Relaxed structures from a DFT study of atomic Cl adsorbed on α-cristobalite SiO2(101) with 4.9 Cl per nm²

They can include metastable forms and reference structures, such as a clean host or a free molecule. Learned potentials proposed many of the starting structures, and made any amorphous part.

A slab (Cl9H8O56Si32, net moment 1 μB), relaxed in r2SCAN+rVV10 with the first 40 atoms held:
105
Lattice="12.8567 0 0 -2.0524 12.6918 0 0 0 26" pbc="T T F"
H 7.08 2.814 5
H 3.353 5.987 5
H -0.375 9.16 5
H 8.755 12.333 5
H 1.73 0.184 5.474
H 10.859 3.357 5.474
H 7.132 6.53 5.474
H 3.405 9.703 5.474
O 5.86 1.102 6.332
O 2.133 4.275 6.332
O 11.262 7.448 6.332
O 7.535 10.621 6.332
Si 6.589 2.542 6.355
Si 2.862 5.715 6.355
Si -0.866 8.888 6.355
Si 8.264 12.061 6.355
Si 2.254 0.294 6.843
O 9.267 0.518 6.773
Si 11.383 3.467 6.843
O 5.539 3.691 6.773
Si 7.656 6.64 6.843
O 1.812 6.864 6.773
Si 3.929 9.813 6.843
O 10.941 10.037 6.773
O 0 2.816 6.898
O 9.129 5.989 6.898
O 5.402 9.162 6.898
O 1.675 12.335 6.898
Si 5.232 0.017 7.345
O 2.383 1.84 7.29
Si 1.505 3.19 7.345
O 11.512 5.013 7.29
Si 10.634 6.363 7.345
O 7.785 8.186 7.29
Si 6.907 9.536 7.345
O 4.058 11.358 7.29
O 7.806 2.577 7.414
O 4.078 5.75 7.414
O 0.351 8.923 7.414
O 9.48 12.096 7.414
Si 9.104 1.719 7.842
Si 5.376 4.891 7.842
Si 1.649 8.064 7.843
Si 10.778 11.238 7.842
O 10.406 2.676 7.867
O 6.681 5.846 7.865
O 2.952 9.02 7.865
O -0.775 12.193 7.865
O 5.263 0.647 8.833
O 1.544 3.821 8.834
O 10.664 6.982 8.839
O 6.933 10.171 8.834
O 8.905 1.119 9.323
O 5.18 4.287 9.323
O 1.453 7.456 9.323
O 10.583 10.628 9.321
Si 1.062 3.549 10.35
Si 6.45 9.886 10.348
Si 4.791 0.378 10.352
O 0.347 2.104 10.381
O 9.482 5.265 10.414
Si 10.191 6.718 10.357
O 5.747 8.434 10.367
O 2.016 11.628 10.396
O 11.074 0.613 10.751
Si 9.587 1.238 10.783
O 3.745 1.521 10.801
O 7.325 3.786 10.776
Si 5.845 4.437 10.788
O 0.01 4.691 10.791
O 3.606 6.952 10.777
Si 2.13 7.607 10.784
O 9.136 7.853 10.8
O -0.12 10.125 10.776
Si -1.597 10.778 10.782
O 5.383 11 10.816
O 9.707 2.789 11.232
O 6.002 5.988 11.206
O 2.273 9.16 11.197
O -1.45 12.331 11.197
O 6.062 0.448 11.344
Si 12.549 0.962 11.306
Si 8.807 4.113 11.306
Si 5.088 7.309 11.31
Si 1.361 10.481 11.317
O 2.312 3.615 11.367
O 11.451 6.794 11.361
O 7.713 9.956 11.353
O 8.68 0.41 11.814
Si 3.588 2.747 11.844
O 4.901 3.675 11.838
Si -0.134 5.919 11.834
O 1.192 6.833 11.839
Si 8.988 9.091 11.832
O 10.315 10.003 11.831
Si 5.263 12.252 11.838
Cl 12.451 1.572 13.23
Cl 8.729 4.781 13.246
Cl 5.01 7.945 13.227
Cl 1.271 11.084 13.244
Cl 3.308 2.076 13.721
Cl -0.429 5.248 13.711
Cl 8.708 8.425 13.714
Cl 4.959 11.627 13.73
Cl 7.374 2.512 14.075

A slab (Cl9H8O56Si32, net moment 1 μB), relaxed in r2SCAN+rVV10 with the first 40 atoms held:
105
Lattice="12.8567 0 0 -2.0524 12.6918 0 0 0 26" pbc="T T F"
H 7.08 2.81 5
H 3.35 5.99 5
H -0.38 9.16 5
H 8.76 12.33 5
H 1.73 0.18 5.47
H 10.86 3.36 5.47
H 7.13 6.53 5.47
H 3.4 9.7 5.47
O 5.86 1.1 6.33
O 2.13 4.28 6.33
O 11.26 7.45 6.33
O 7.54 10.62 6.33
Si 6.59 2.54 6.36
Si 2.86 5.72 6.36
Si -0.87 8.89 6.36
Si 8.26 12.06 6.36
Si 2.25 0.29 6.84
O 9.27 0.52 6.77
Si 11.38 3.47 6.84
O 5.54 3.69 6.77
Si 7.66 6.64 6.84
O 1.81 6.86 6.77
Si 3.93 9.81 6.84
O 10.94 10.04 6.77
O 0 2.82 6.9
O 9.13 5.99 6.9
O 5.4 9.16 6.9
O 1.68 12.34 6.9
Si 5.23 0.02 7.34
O 2.38 1.84 7.29
Si 1.5 3.19 7.34
O 11.51 5.01 7.29
Si 10.63 6.36 7.34
O 7.78 8.19 7.29
Si 6.91 9.54 7.34
O 4.06 11.36 7.29
O 7.81 2.58 7.41
O 4.08 5.75 7.41
O 0.35 8.92 7.41
O 9.48 12.1 7.41
Si 9.105 1.719 7.841
Si 5.378 4.892 7.838
Si 1.648 8.062 7.839
Si 10.775 11.238 7.842
O 10.407 2.675 7.863
O 6.682 5.847 7.861
O 2.952 9.016 7.861
O -0.775 12.189 7.864
O 5.261 0.656 8.83
O 1.534 3.82 8.829
O 10.671 6.992 8.829
O 6.939 10.162 8.833
O 8.91 1.108 9.319
O 5.179 4.292 9.319
O 1.452 7.458 9.32
O 10.578 10.629 9.321
Si 4.776 0.368 10.342
Si 1.064 3.551 10.349
Si 10.193 6.721 10.346
O 0.34 2.109 10.394
O 9.479 5.276 10.379
O 5.759 8.438 10.404
Si 6.466 9.891 10.35
O 2.019 11.608 10.356
O 7.348 3.786 10.748
O 11.062 0.605 10.775
Si 9.584 1.258 10.781
O 3.708 1.48 10.813
Si 5.86 4.411 10.78
O 0.018 4.693 10.8
O 3.6 6.961 10.772
Si 2.119 7.61 10.784
O 9.141 7.863 10.789
O -0.122 10.125 10.77
Si -1.599 10.78 10.781
O 5.409 11.024 10.796
O 9.732 2.811 11.196
O 5.981 5.962 11.226
O 2.275 9.162 11.199
O -1.454 12.333 11.193
Si 12.543 0.962 11.315
O 2.335 3.62 11.34
Si 8.822 4.134 11.305
Si 5.082 7.288 11.299
Si 1.361 10.483 11.301
O 6.037 0.434 11.35
O 11.444 6.789 11.361
O 7.725 9.966 11.356
O 8.639 0.483 11.829
Si 3.589 2.733 11.834
O 4.953 3.583 11.809
Si -0.138 5.92 11.842
O 1.176 6.848 11.835
Si 8.996 9.091 11.831
O 10.322 10.004 11.837
Si 5.26 12.262 11.828
Cl 12.454 1.564 13.242
Cl 8.722 4.745 13.228
Cl 5.008 7.958 13.238
Cl 1.284 11.122 13.217
Cl 3.284 2.109 13.727
Cl -0.421 5.253 13.719
Cl 8.7 8.422 13.709
Cl 4.98 11.596 13.71
Cl 3.659 5.684 14.068
